Relaxed point defects in CsNbN2 (Pbca)

Each is one defect in a periodic cell, named by the atoms that it adds and removes. Nearby atoms may have rearranged, and its site needn't be the most stable one. Unless it was free, the lattice is the bulk crystal's, which may come from another functional.

N in place of one Cs atom (Cs31N65Nb32, charge -4), loosely relaxed in r2SCAN:
128
Lattice="12.3819 0 0 0 12.4651 0 0 0 17.5391" pbc="T T T"
N 6.391 3.128 0.225
N 0.355 8.879 0.235
N 6.55 8.914 0.274
Nb 11.302 3.086 0.938
N 0.814 2.435 0.981
Nb 4.662 3.106 1.096
Cs 1.504 6.017 1.12
Nb 11.009 9.212 1.079
Nb 4.809 9.268 1.081
Cs 7.776 0.283 1.168
Cs 7.706 6.065 1.229
Cs 1.561 12.21 1.206
N 10.785 1.247 1.911
N 10.418 7.625 2.048
N 4.535 1.38 2.082
N 4.228 7.69 2.053
N 11.123 4.549 2.26
N 4.988 10.735 2.335
N 4.572 4.61 2.376
N 11.231 10.632 2.355
Cs 7.917 9.359 3.204
Nb 10.847 12.371 3.201
Nb 10.836 6.166 3.264
Nb 4.563 6.265 3.34
Cs 1.753 9.205 3.329
Nb 4.627 12.378 3.324
Cs 7.197 3.106 3.648
Cs 2.027 3.003 3.661
N 9.074 12.277 4.074
N 6.296 6.54 4.203
N 0.06 6.6 4.285
N 2.935 12.179 4.272
N 9.364 5.957 4.549
N 6.04 0.174 4.647
N 12.215 0.263 4.592
N 3.154 6.298 4.687
Cs 10.79 3.044 5.244
Cs 10.998 9.335 5.422
Nb 7.692 6.203 5.502
Cs 4.933 9.353 5.54
Nb 1.464 12.361 5.529
Nb 7.784 12.455 5.475
Nb 1.433 6.202 5.588
N 1.142 4.487 6.486
N 1.286 10.695 6.538
N 8.166 1.561 6.586
N 7.308 4.611 6.564
N 7.833 10.859 6.602
N 7.727 7.717 6.724
N 1.782 1.37 6.778
N 1.315 7.572 6.956
Cs 4.619 0.282 7.462
Cs 4.574 6.003 7.531
Cs 10.753 6.203 7.634
Cs 10.845 0.058 7.692
Nb 1.481 3.022 7.734
Nb 7.686 3.082 7.696
Nb 1.693 9.277 7.798
Nb 7.99 9.327 7.77
N 3.574 9.292 8.343
N 9.808 9.214 8.467
N 6.15 2.652 8.825
N 12.304 2.728 8.864
N 3.015 3.375 8.889
N 9.196 3.496 8.851
N 6.665 9.466 9.207
N 0.536 9.462 9.355
Nb 4.814 9.465 9.846
Cs 7.691 0.009 9.881
Nb 4.643 3.174 9.945
Cs 1.518 6.182 9.867
Cs 7.7 6.27 9.856
Nb 11.059 9.465 9.948
Cs 1.599 12.421 9.906
Nb 10.774 3.225 9.957
N 10.665 11.198 10.734
N 5.076 4.88 10.764
N 11.186 4.912 10.821
N 4.425 11.141 10.768
N 4.631 8.016 11.131
N 4.38 1.83 11.332
N 10.436 1.841 11.291
N 10.857 8.077 11.287
Nb 4.635 0.065 12.133
Nb 10.808 0.107 12.111
Cs 1.457 3.08 12.122
Cs 7.582 3.159 12.137
Nb 4.608 6.28 12.053
Nb 10.792 6.31 12.139
Cs 7.964 9.415 12.107
Cs 1.804 9.303 12.233
N 2.825 5.985 12.696
N 8.986 6.064 12.838
N 0.216 0.088 12.868
N 6.428 12.381 12.859
N 5.877 6.27 13.538
N 9.515 12.183 13.513
N 12.082 6.232 13.559
N 3.333 12.309 13.556
Nb 1.581 6.169 14.241
Nb 7.747 0.026 14.298
Cs 10.732 3.214 14.28
Nb 7.692 6.333 14.28
Cs 4.883 9.391 14.325
Cs 11.007 9.404 14.299
Nb 1.526 12.43 14.329
Cs 4.477 3.214 14.43
N 7.65 1.775 15.087
N 7.973 8.094 15.089
N 1.833 4.702 15.331
N 2.002 7.822 15.259
N 1.171 10.831 15.377
N 1.354 1.48 15.493
N 7.909 4.959 15.61
N 7.356 11.14 15.659
Cs 10.7 6.372 16.449
Cs 10.823 0.044 16.514
Cs 4.628 0.094 16.538
Nb 7.872 3.168 16.482
Cs 4.596 6.198 16.533
Nb 1.743 9.303 16.451
Nb 7.879 9.451 16.486
Nb 1.36 3.041 16.722
N 11.944 3.876 16.777
N 3.339 3.318 17.317
N 3.472 9.708 17.272
N 9.632 9.671 17.296
N 9.443 2.854 17.448

N in place of one Cs atom (Cs31N65Nb32, charge +1, atomic moments summing to 0.7 μB), loosely relaxed in r2SCAN:
128
Lattice="12.3819 0 0 0 12.4651 0 0 0 17.5391" pbc="T T T"
N 2.701 2.941 0.297
N 0.302 9.09 0.266
N 8.863 2.926 0.43
N 6.556 9.391 0.417
Nb 4.518 3.003 0.991
Cs 7.779 6.196 1.023
Cs 1.549 12.397 1.018
Cs 1.61 6.192 1.07
Nb 10.95 9.361 1.098
Nb 10.645 3.131 1.177
Nb 4.764 9.317 1.164
Cs 7.754 12.457 1.167
N 4.9 1.307 1.862
N 4.465 7.585 1.993
N 10.449 7.718 2.033
N 11.146 1.485 2.091
N 4.679 4.45 2.284
N 11.124 10.799 2.408
N 10.571 4.586 2.472
N 4.566 10.689 2.534
Cs 1.322 3.088 3.203
Nb 4.759 6.131 3.243
Nb 4.559 0.017 3.273
Nb 10.879 0.022 3.342
Cs 7.479 3.112 3.315
Nb 10.819 6.314 3.326
Cs 7.965 9.32 3.319
Cs 1.678 9.36 3.289
N 0.295 6.437 3.944
N 9.075 0.105 4.06
N 2.829 0.387 4.111
N 6.526 6.283 4.051
N 5.951 0.195 4.615
N 3.373 6.127 4.621
N 12.155 0.19 4.824
N 9.604 6.491 4.848
Nb 1.59 6.17 5.349
Nb 7.701 0.005 5.428
Cs 4.383 3.09 5.417
Cs 10.533 3.201 5.428
Cs 4.797 9.285 5.386
Nb 1.566 0.063 5.541
Nb 7.791 6.252 5.529
Cs 11.024 9.386 5.556
N 1.258 4.428 6.271
N 1.855 10.772 6.296
N 7.796 10.75 6.32
N 7.666 4.538 6.47
N 1.508 7.644 6.599
N 7.963 1.441 6.728
N 7.295 7.667 6.765
N 1.842 1.428 6.987
Cs 10.748 0.086 7.648
Nb 1.234 3.111 7.635
Nb 1.749 9.3 7.586
Nb 7.793 9.33 7.645
Nb 7.507 3.051 7.682
Cs 4.573 6.387 7.74
Cs 4.69 12.356 7.664
Cs 11.263 6.33 7.901
N 5.625 2.904 8.336
N 11.91 2.947 8.45
N 9.561 9.147 8.413
N 3.401 9.261 8.603
N 0.248 9.557 8.793
N 6.518 9.746 9.059
N 8.745 3.203 9.174
N 2.557 4.045 9.197
N 2.173 5.088 9.631
Nb 10.93 9.481 9.737
Cs 7.862 6.272 9.776
Cs 7.751 0.04 9.939
Nb 4.536 3.235 9.867
Nb 10.549 3.191 9.887
Nb 4.819 9.429 9.936
Cs 1.547 12.227 9.917
N 10.628 11.201 10.59
N 10.824 4.872 10.764
N 4.2 1.661 10.879
N 5.249 4.629 10.924
N 4.953 7.829 11.042
N 10.943 8.051 11.062
N 4.409 10.939 11.087
N 10.657 1.828 11.252
Cs 1.683 8.662 11.568
Nb 10.837 0.041 12.015
Nb 10.842 6.367 12.023
Nb 4.59 0.118 12.095
Cs 1.262 3.127 12.144
Nb 4.794 6.192 12.073
Cs 7.941 9.318 12.099
Cs 7.677 3.214 12.241
N 6.372 0.276 12.816
N 0.213 12.367 12.816
N 3.053 6.073 12.894
N 9.179 6.392 13.009
N 12.29 6.231 13.304
N 9.464 12.187 13.349
N 3.324 0.138 13.544
N 6.054 6.223 13.522
Cs 4.62 9.355 14.108
Nb 1.622 6.162 14.214
Cs 11.115 9.43 14.201
Nb 7.736 12.423 14.198
Cs 4.44 3.147 14.261
Cs 10.695 3.232 14.285
Nb 1.512 12.428 14.261
Nb 7.809 6.253 14.373
N 7.323 10.834 15.23
N 1.727 4.548 15.27
N 1.337 10.832 15.33
N 1.14 1.474 15.434
N 7.828 1.501 15.367
N 8.113 4.63 15.391
N 1.818 7.694 15.387
N 7.905 7.739 15.607
Cs 10.778 0.127 16.44
Cs 4.649 6.281 16.427
Cs 10.921 6.357 16.406
Cs 4.717 12.399 16.404
Nb 1.303 3.101 16.489
Nb 7.634 3.085 16.469
Nb 1.708 9.303 16.469
Nb 7.857 9.454 16.513
N 5.788 3.262 17.076
N 11.97 3.501 17.328
N 3.428 9.587 17.317
N 9.616 9.814 17.28

N in place of one Cs atom (Cs31N65Nb32, charge -1, atomic moments summing to 0.7 μB), loosely relaxed in r2SCAN:
128
Lattice="12.3819 0 0 0 12.4651 0 0 0 17.5391" pbc="T T T"
N 2.821 2.986 0.138
N 9.016 2.784 0.152
N 0.348 9.006 0.237
N 6.552 9.033 0.255
Cs 1.58 0.01 0.988
Nb 4.551 3.027 1.031
Cs 7.643 6.154 1.046
Nb 4.774 9.206 1.026
Cs 7.734 12.459 1.04
Nb 10.715 3.058 1.063
Cs 1.502 6.2 1.127
Nb 11.021 9.295 1.128
N 4.891 1.3 1.863
N 4.346 7.533 1.916
N 11.229 1.408 1.952
N 10.531 7.672 2.081
N 4.765 10.662 2.324
N 4.536 4.404 2.407
N 10.518 4.5 2.358
N 11.237 10.745 2.406
Nb 4.625 12.387 3.223
Nb 10.89 0.002 3.251
Cs 1.481 3.089 3.287
Cs 7.53 3.067 3.309
Nb 4.658 6.149 3.252
Nb 10.791 6.18 3.311
Cs 7.855 9.292 3.259
Cs 1.806 9.352 3.315
N 2.819 0.069 3.939
N 9.04 0.088 3.853
N 0.222 6.212 4.016
N 6.434 6.34 4.033
N 5.976 0.086 4.624
N 3.301 6.276 4.638
N 12.093 0.259 4.756
N 9.538 6.337 4.781
Nb 7.791 12.415 5.336
Nb 1.536 0.063 5.406
Nb 1.536 6.22 5.448
Cs 10.995 9.312 5.431
Cs 10.747 3.17 5.53
Nb 7.729 6.196 5.491
Cs 4.526 3.417 5.742
Cs 4.784 9.005 5.654
N 8.067 10.715 6.242
N 7.552 4.482 6.396
N 1.692 10.88 6.409
N 8.14 1.389 6.6
N 1.927 1.528 6.607
N 1.325 4.624 6.553
N 1.27 7.79 6.569
N 7.438 7.662 6.725
Cs 4.674 12.432 7.518
Nb 7.717 2.984 7.622
Nb 7.887 9.334 7.6
Nb 1.651 9.381 7.627
Nb 1.499 3.06 7.709
Cs 10.85 12.45 7.687
Cs 11.018 6.272 7.887
N 9.572 9.104 8.526
N 3.386 9.213 8.51
N 6.061 2.688 8.607
N 12.253 2.741 8.707
N 9.143 3.32 8.892
N 6.478 9.821 8.868
N 2.972 3.279 8.967
N 0.28 9.645 8.976
Cs 2.463 6.288 9.228
Cs 7.58 6.181 9.544
Cs 1.649 0 9.807
Nb 4.823 9.446 9.796
Cs 7.747 0.045 9.859
Nb 4.667 3.104 9.887
Nb 10.779 3.156 9.924
Nb 10.942 9.44 9.87
N 10.499 11.097 10.782
N 5.091 4.725 10.911
N 11.098 4.799 10.892
N 4.333 10.975 10.884
N 5.03 7.886 10.98
N 4.508 1.66 11.173
N 10.59 1.74 11.242
N 10.993 8.012 11.184
Cs 1.428 3.144 11.932
Cs 1.697 9.349 11.914
Nb 4.813 6.275 12.028
Cs 7.944 9.332 11.956
Nb 10.86 0.018 12.09
Cs 7.687 3.151 12.062
N 1.709 6.22 12.097
Nb 10.738 6.299 12.091
Nb 4.687 12.435 12.108
N 8.853 6.204 12.604
N 2.905 6.226 12.694
N 0.316 12.326 12.738
N 6.507 12.246 12.774
N 5.885 6.247 13.63
N 9.6 12.308 13.566
N 3.406 12.383 13.577
N 11.744 6.207 13.756
Nb 1.295 6.293 14.139
Nb 1.565 0.01 14.226
Cs 4.489 3.093 14.207
Cs 10.731 3.164 14.242
Nb 7.761 6.298 14.201
Cs 4.853 9.36 14.205
Nb 7.774 12.451 14.23
Cs 11.017 9.383 14.259
N 1.637 7.978 15.027
N 7.505 1.717 15.083
N 1.281 1.68 15.176
N 8.082 7.956 15.172
N 1.761 4.765 15.255
N 8.119 4.794 15.388
N 1.237 11.056 15.516
N 7.436 11.052 15.539
Cs 10.86 0.032 16.444
Nb 1.395 3.216 16.366
Nb 7.645 3.175 16.362
Cs 4.459 6.189 16.372
Nb 1.67 9.377 16.388
Cs 4.686 12.42 16.431
Nb 7.923 9.412 16.461
Cs 10.733 6.278 16.579
N 3.461 9.506 17.147
N 5.928 3.417 17.247
N 12.086 3.487 17.286
N 9.63 9.696 17.353

N in place of one Cs atom (Cs31N65Nb32, charge -3, atomic moments summing to 0.8 μB), loosely relaxed in r2SCAN:
128
Lattice="12.3819 0 0 0 12.4651 0 0 0 17.5391" pbc="T T T"
N 9.45 3.039 0.021
N 6.425 3.075 0.174
N 0.319 8.906 0.2
N 6.51 8.939 0.248
Nb 4.69 3.061 1.026
Cs 7.792 0.266 1.127
N 0.957 2.918 1.096
Nb 11.359 3.006 1.102
Nb 10.992 9.237 1.079
Nb 4.78 9.3 1.076
Cs 7.698 6.08 1.21
Cs 1.567 12.41 1.198
Cs 1.495 6.059 1.251
N 10.924 1.235 1.921
N 10.41 7.64 2.014
N 4.199 7.722 2.041
N 4.601 1.399 2.1
N 4.582 4.645 2.212
N 11.025 4.592 2.247
N 11.241 10.618 2.414
N 4.994 10.742 2.352
Cs 7.909 9.369 3.196
Nb 10.861 12.335 3.249
Nb 10.793 6.195 3.265
Nb 4.55 6.25 3.27
Cs 1.734 9.273 3.317
Nb 4.644 12.385 3.336
Cs 7.216 3.114 3.623
Cs 2.234 3.007 3.791
N 9.077 12.276 4.06
N 6.249 6.532 4.19
N 2.924 12.228 4.239
N 0.013 6.609 4.312
N 9.316 6.001 4.534
N 3.103 6.167 4.572
N 6.035 0.162 4.683
N 12.175 0.19 4.667
Cs 10.816 3.051 5.257
Nb 7.788 0.008 5.489
Nb 7.652 6.234 5.49
Cs 11.02 9.335 5.456
Cs 4.93 9.362 5.513
Nb 1.483 12.353 5.541
Nb 1.423 6.168 5.557
N 1.111 4.467 6.482
N 1.369 10.681 6.526
N 8.168 1.604 6.551
N 7.284 4.647 6.564
N 7.694 7.78 6.675
N 7.831 10.932 6.684
N 1.789 1.357 6.791
N 1.437 7.547 6.918
Cs 4.63 0.268 7.491
Cs 4.535 5.998 7.494
Cs 10.739 6.202 7.624
Cs 10.832 0.049 7.71
Nb 1.474 3.016 7.741
Nb 7.692 3.118 7.677
Nb 1.755 9.249 7.777
Nb 7.985 9.341 7.782
N 3.62 9.303 8.352
N 9.811 9.214 8.454
N 6.174 2.691 8.833
N 9.227 3.561 8.791
N 12.319 2.711 8.899
N 3.018 3.409 8.863
N 0.561 9.384 9.309
N 6.688 9.395 9.252
Cs 7.675 0.021 9.892
Nb 4.638 3.188 9.926
Nb 10.75 3.197 9.943
Cs 1.508 6.201 9.893
Cs 7.669 6.271 9.86
Nb 4.831 9.431 9.875
Nb 11.095 9.42 9.913
Cs 1.595 12.369 9.903
N 10.804 11.148 10.744
N 5.038 4.869 10.817
N 4.501 11.122 10.777
N 11.181 4.816 10.929
N 10.315 1.764 11.194
N 4.537 7.985 11.162
N 10.885 8.005 11.222
N 4.345 1.811 11.267
Cs 1.491 3.066 12.015
Nb 4.625 0.077 12.117
Nb 10.795 0.089 12.089
Cs 7.556 3.177 12.121
Nb 4.564 6.265 12.1
Nb 10.792 6.295 12.148
Cs 8.02 9.422 12.107
Cs 1.761 9.305 12.258
N 2.81 5.884 12.836
N 8.981 6.103 12.837
N 6.388 0.036 12.921
N 0.156 0.259 12.938
N 9.476 12.075 13.433
N 5.874 6.291 13.542
N 3.28 12.295 13.491
N 12.083 6.298 13.59
Cs 10.72 3.223 14.055
Nb 7.774 0.036 14.297
Nb 1.532 6.174 14.318
Nb 7.688 6.367 14.279
Cs 4.872 9.395 14.312
Nb 1.516 12.444 14.337
Cs 4.482 3.203 14.382
Cs 10.97 9.322 14.368
N 7.877 1.785 15.095
N 7.975 8.12 15.09
N 2.011 7.826 15.253
N 1.144 10.801 15.307
N 1.501 1.402 15.622
N 1.628 4.748 15.561
N 7.904 4.983 15.602
N 7.347 11.166 15.662
Cs 10.819 0.144 16.403
Nb 1.721 9.326 16.439
Cs 4.602 0.1 16.479
Nb 7.921 3.211 16.471
Cs 10.776 6.113 16.547
Nb 7.863 9.477 16.488
Cs 4.564 6.193 16.554
Nb 1.388 3.066 16.69
N 11.703 3.26 16.691
N 3.419 3.111 17.172
N 9.599 9.724 17.332
N 3.421 9.77 17.291

N in place of one Nb atom (Cs32N65Nb31, charge +2, atomic moments summing to 1.4 μB), loosely relaxed in r2SCAN:
128
Lattice="12.3819 0 0 0 12.4651 0 0 0 17.5391" pbc="T T T"
N 9.119 2.755 0.112
N 6.423 9.149 0.311
Nb 4.533 3.146 1.011
Cs 7.767 6.252 1.011
Nb 4.628 9.217 1.047
Cs 1.519 12.408 0.965
Cs 7.743 0.056 1.12
Nb 10.765 3.072 1.085
Cs 1.62 6.24 1.064
Nb 10.98 9.341 1.054
N 4.729 1.393 1.824
N 10.594 7.69 1.992
N 11.149 1.467 2.099
N 4.314 7.648 2.119
N 4.431 10.781 2.178
N 10.538 4.547 2.318
N 11.226 10.781 2.341
N 4.468 4.483 2.407
Cs 1.435 3.078 3.201
Cs 7.914 9.331 3.209
Nb 4.543 12.461 3.169
Cs 7.545 3.142 3.257
Nb 4.662 6.176 3.349
Nb 10.869 6.233 3.257
Cs 1.644 9.301 3.301
Nb 10.893 12.427 3.338
N 0.31 6.273 3.944
N 6.49 6.32 3.998
N 2.855 0.279 4.067
N 9.123 12.417 4.156
N 6.006 0.03 4.47
N 9.607 6.443 4.718
N 12.164 0.113 4.787
N 3.382 6.237 4.815
Cs 10.679 3.129 5.422
Nb 7.806 6.256 5.433
Cs 4.802 9.332 5.421
Cs 4.447 3.043 5.522
Nb 1.539 6.134 5.456
Cs 10.941 9.329 5.532
Nb 1.584 12.428 5.501
Nb 7.678 12.425 5.479
N 1.267 4.416 6.337
N 7.691 4.549 6.348
N 1.855 10.648 6.257
N 7.703 10.82 6.591
N 7.837 1.463 6.723
N 1.199 7.582 6.726
N 7.444 7.686 6.7
N 1.85 1.31 6.879
Nb 1.654 9.26 7.6
Cs 10.826 0.029 7.69
Nb 1.401 3.019 7.691
Nb 7.633 3.154 7.68
Cs 4.728 6.219 7.663
Cs 10.813 6.186 7.757
Nb 7.785 9.259 7.765
Cs 4.653 12.406 7.763
N 3.353 9.043 8.535
N 12.089 2.834 8.636
N 5.924 3.249 8.604
N 9.538 9.072 8.604
N 0.235 9.734 8.869
N 2.792 3.447 8.985
N 9.035 3.457 9.028
N 6.445 9.318 9.197
Cs 7.772 0.017 9.836
Cs 1.648 6.267 9.827
Nb 4.476 3.221 9.9
Nb 4.656 9.258 9.95
Nb 10.987 9.396 9.853
Cs 1.552 12.455 9.894
Nb 10.71 3.181 9.953
Cs 7.732 6.251 10.069
N 4.514 1.551 10.893
N 4.304 10.905 10.901
N 10.556 10.965 10.925
N 10.495 1.665 11.147
N 11.198 4.756 11.065
N 11.249 7.85 11.058
N 4.59 4.683 11.202
N 4.431 7.787 11.26
Nb 4.669 12.451 12.016
Nb 10.817 0.01 12.117
Cs 7.511 3.139 12.07
Cs 1.471 3.169 12.109
Cs 1.616 9.332 12.136
Cs 7.919 9.426 12.07
Nb 11.159 6.305 12.197
Nb 4.451 6.215 12.359
N 0.26 0.001 12.817
N 6.474 12.351 12.753
N 9.419 6.355 13.075
N 6.109 6.223 13.374
N 3.358 0.072 13.46
N 2.757 6.126 13.483
N 0.375 6.293 13.459
N 9.552 12.331 13.592
Nb 1.583 0.019 14.226
Nb 7.719 0.049 14.24
Cs 10.647 3.12 14.203
Cs 4.841 9.442 14.213
Cs 4.542 2.996 14.31
N 1.557 6.227 14.259
Nb 7.865 6.349 14.274
Cs 10.856 9.418 14.308
N 1.518 7.433 15.044
N 7.494 1.801 15.062
N 1.55 5.036 15.059
N 1.425 10.798 15.24
N 1.361 1.671 15.281
N 7.915 8.001 15.271
N 8.116 4.881 15.506
N 7.33 11.116 15.538
Nb 1.417 3.37 16.236
Nb 1.621 9.112 16.191
Cs 4.629 6.215 16.339
Nb 7.698 3.204 16.404
Cs 10.955 6.286 16.408
Cs 10.851 0.054 16.462
Nb 7.794 9.497 16.517
Cs 4.63 12.392 16.493
N 3.307 9.183 17.107
N 12.22 3.466 17.319
N 2.927 3.296 17.426
N 6.046 3.454 17.381
N 9.491 9.779 17.414
N 0.212 9.085 17.508

N in place of one Nb atom (Cs32N65Nb31, charge -2), loosely relaxed in r2SCAN:
128
Lattice="12.3819 0 0 0 12.4651 0 0 0 17.5391" pbc="T T T"
N 2.772 3.463 0.078
N 8.909 2.708 0.258
N 6.633 9.246 0.518
N 0.412 9.673 0.616
Cs 7.584 6.209 0.896
Cs 1.535 0.067 1.039
Nb 4.501 3.295 0.962
Nb 10.628 2.939 1.134
Cs 1.645 6.392 1.128
Nb 4.755 9.349 1.072
Nb 11.012 9.354 1.216
Cs 7.683 12.441 1.18
N 4.736 1.592 1.914
N 10.767 7.536 1.924
N 11.118 1.287 2.033
N 4.289 7.841 2.226
N 4.521 10.967 2.174
N 4.652 4.687 2.295
N 10.545 4.397 2.429
N 10.793 10.61 2.698
Cs 1.34 3.161 3.146
Nb 4.506 0.136 3.195
Cs 7.487 3.147 3.266
Nb 10.887 6.132 3.259
Nb 4.709 6.319 3.341
Cs 7.988 9.272 3.295
Cs 1.726 9.391 3.405
Nb 10.779 12.402 3.407
N 2.747 0.353 4.016
N 0.317 6.118 3.986
N 6.516 6.506 4.048
N 8.976 0.185 4.064
N 5.898 0.13 4.596
N 9.629 6.414 4.728
N 3.405 6.22 4.791
N 12.066 0.102 4.874
Cs 4.349 3.115 5.437
Cs 4.891 9.4 5.43
Nb 1.532 0.038 5.501
Cs 10.647 3.069 5.503
Nb 1.581 6.153 5.47
Nb 7.83 6.225 5.452
Nb 7.652 12.422 5.452
Cs 10.98 9.296 5.6
N 7.583 4.456 6.236
N 1.922 10.76 6.283
N 7.848 10.712 6.391
N 1.365 4.535 6.53
N 1.222 7.693 6.604
N 8.019 1.362 6.739
N 7.565 7.576 6.821
N 1.84 1.399 6.856
Nb 7.536 3.033 7.574
Cs 4.802 6.268 7.635
Nb 1.719 9.313 7.572
Cs 10.933 6.189 7.728
Nb 7.884 9.265 7.728
Cs 4.597 12.429 7.678
Nb 1.412 3.048 7.799
Cs 10.833 12.45 7.765
N 5.734 2.78 8.242
N 3.411 9.035 8.464
N 12.021 2.858 8.595
N 9.603 9.122 8.652
N 0.295 9.735 8.838
N 8.867 3.37 8.972
N 6.508 9.498 9.059
N 2.747 3.391 9.17
Cs 7.717 0.042 9.829
Nb 4.615 3.208 9.787
Cs 1.727 6.33 9.791
Nb 10.567 3.138 9.869
Cs 7.927 6.252 9.877
Nb 4.716 9.408 9.881
Nb 11.09 9.392 9.894
Cs 1.566 12.325 10.029
N 5.329 4.853 10.458
N 4.38 11.162 10.668
N 10.891 4.781 10.862
N 10.688 10.976 10.94
N 10.38 1.652 11.104
N 4.785 1.801 11.149
N 11.365 7.855 11.082
N 4.666 8.047 11.219
Nb 4.847 6.157 11.911
Nb 4.742 0.052 12.005
Cs 1.378 3.239 12.02
Cs 7.966 9.366 11.95
Nb 10.814 0.046 12.123
Cs 7.574 3.169 12.115
Nb 10.942 6.247 12.11
N 3.238 5.655 12.552
N 0.219 0.246 12.833
Cs 1.767 8.405 12.803
N 6.495 12.173 12.805
N 9.249 6.509 12.964
N 3.383 0.018 13.399
N 6.157 6.075 13.439
N 12.292 5.779 13.482
N 9.567 12.288 13.603
Nb 1.602 0.013 14.197
Cs 10.627 3.025 14.235
Cs 4.457 3.092 14.2
N 0.98 5.655 14.214
Cs 5.005 9.512 14.223
Nb 7.826 6.305 14.327
Cs 10.938 9.373 14.29
Nb 7.744 12.447 14.269
N 1.102 4.616 14.983
N 7.475 1.737 15.076
N 1.294 10.895 15.198
N 7.818 7.925 15.413
N 1.517 1.533 15.463
N 8.258 4.758 15.451
N 7.421 11.084 15.611
Cs 3.834 6.303 15.714
N 1.195 7.899 15.821
Nb 1.294 3.205 16.355
Nb 7.634 3.174 16.38
Cs 10.995 6.272 16.447
Cs 4.637 0.05 16.492
Cs 10.89 12.429 16.458
Nb 1.632 9.473 16.579
Nb 7.899 9.466 16.6
N 3.592 9.397 17.093
N 5.886 3.506 17.16
N 12.023 3.25 17.344
N 9.691 9.68 17.332

N in place of one Nb atom (Cs32N65Nb31, charge -4, atomic moments summing to 1.4 μB), loosely relaxed in r2SCAN:
128
Lattice="12.3819 0 0 0 12.4651 0 0 0 17.5391" pbc="T T T"
N 2.796 2.753 0.138
N 0.338 8.965 0.106
N 8.938 3.029 0.42
N 6.675 9.009 0.409
Nb 4.556 3.04 0.942
Nb 10.97 9.298 0.954
Cs 1.508 0.083 1.076
Cs 1.636 6.214 1.111
Nb 4.867 9.262 1.127
Cs 7.779 0.072 1.153
Nb 10.757 3.139 1.171
Cs 7.714 6.105 1.227
N 10.288 7.694 1.816
N 5.025 1.481 1.993
N 4.534 4.597 2.079
N 11.161 1.531 2.178
N 4.445 7.73 2.217
N 11.051 10.788 2.191
N 10.985 4.683 2.312
N 4.862 10.816 2.264
Cs 1.791 9.455 2.959
Cs 1.537 3.052 3.245
Nb 10.892 6.453 3.211
Nb 4.683 0.028 3.276
Nb 4.63 6.113 3.324
Cs 7.997 9.341 3.319
Nb 10.872 12.402 3.306
Cs 7.205 3.053 3.616
N 0.168 7.199 3.816
N 2.934 0.141 4.014
N 9.084 0.008 4.088
N 6.376 6.107 4.196
N 3.213 6.053 4.592
N 9.519 6.517 4.613
N 6.013 0.024 4.702
N 12.135 12.328 4.722
Cs 10.616 3.073 5.247
Nb 1.329 6.377 5.249
Cs 4.853 9.321 5.348
Nb 1.618 11.987 5.422
N 0.573 4.763 5.513
Nb 7.81 6.235 5.51
Nb 7.773 12.426 5.523
Cs 11.026 9.332 5.576
N 1.87 10.061 5.902
Cs 2.922 3.095 6.533
N 7.975 10.786 6.54
N 7.912 4.624 6.581
N 8.016 1.459 6.742
N 7.367 7.714 6.692
N 1.86 0.447 6.948
N 1.307 7.31 7.053
Cs 4.662 6.214 7.536
Cs 4.747 0.018 7.634
Nb 1.734 9.108 7.575
Cs 10.956 12.461 7.593
N 0.105 2.753 7.729
Nb 7.532 3.079 7.722
Cs 10.945 5.972 7.665
Nb 7.89 9.26 7.736
N 5.688 3 8.241
N 9.635 8.929 8.53
N 3.478 9.066 8.517
N 11.765 2.835 8.696
N 0.278 9.761 8.782
N 6.582 9.558 9.146
N 8.617 3.213 9.367
N 2.885 3.436 9.453
Cs 1.622 0.281 9.79
Cs 1.615 6.089 9.845
Cs 7.805 6.253 9.835
Nb 11.053 9.401 9.777
Cs 7.775 0.039 9.883
Nb 4.622 3.291 9.934
Nb 4.788 9.456 9.895
Nb 10.403 3.095 10.105
N 4.404 11.183 10.725
N 5.14 5.04 10.769
N 10.55 11.034 10.754
N 10.94 4.784 10.921
N 11.307 7.936 11.064
N 4.731 1.804 11.288
N 4.759 8.112 11.317
N 10.47 1.661 11.441
Cs 1.746 9.456 11.924
Cs 1.315 3.166 12.011
Cs 8.02 9.387 12.028
Nb 4.729 0.08 12.087
Nb 4.674 6.325 12.096
Nb 10.881 6.331 12.079
Nb 10.816 12.352 12.15
Cs 7.435 3.187 12.28
N 2.881 5.96 12.826
N 9.073 6.43 12.808
N 0.252 12.231 12.859
N 6.506 12.344 12.911
N 12.165 6.095 13.531
N 3.359 12.435 13.494
N 5.982 6.148 13.554
N 9.561 11.958 13.603
Nb 1.58 0.073 14.246
Cs 10.696 3.177 14.205
Nb 1.588 6.294 14.229
Cs 4.887 9.437 14.204
Cs 4.346 3.188 14.274
Nb 7.776 6.338 14.256
Cs 11.101 9.298 14.31
Nb 7.816 12.424 14.33
N 1.813 8.106 14.932
N 1.332 1.862 14.993
N 7.921 1.718 15.195
N 7.86 8.043 15.176
N 8.163 4.85 15.479
N 1.844 4.971 15.644
N 7.265 11.124 15.677
N 1.403 11.198 15.661
Nb 1.414 3.218 16.393
Nb 7.718 3.209 16.44
Nb 1.755 9.414 16.38
Cs 10.858 0.116 16.455
Cs 10.854 6.192 16.513
Cs 4.727 6.307 16.468
Nb 7.882 9.469 16.493
Cs 4.619 12.438 16.497
N 5.873 3.301 17.05
N 9.709 9.765 17.088
N 12.06 3.283 17.25
N 3.493 9.434 17.257
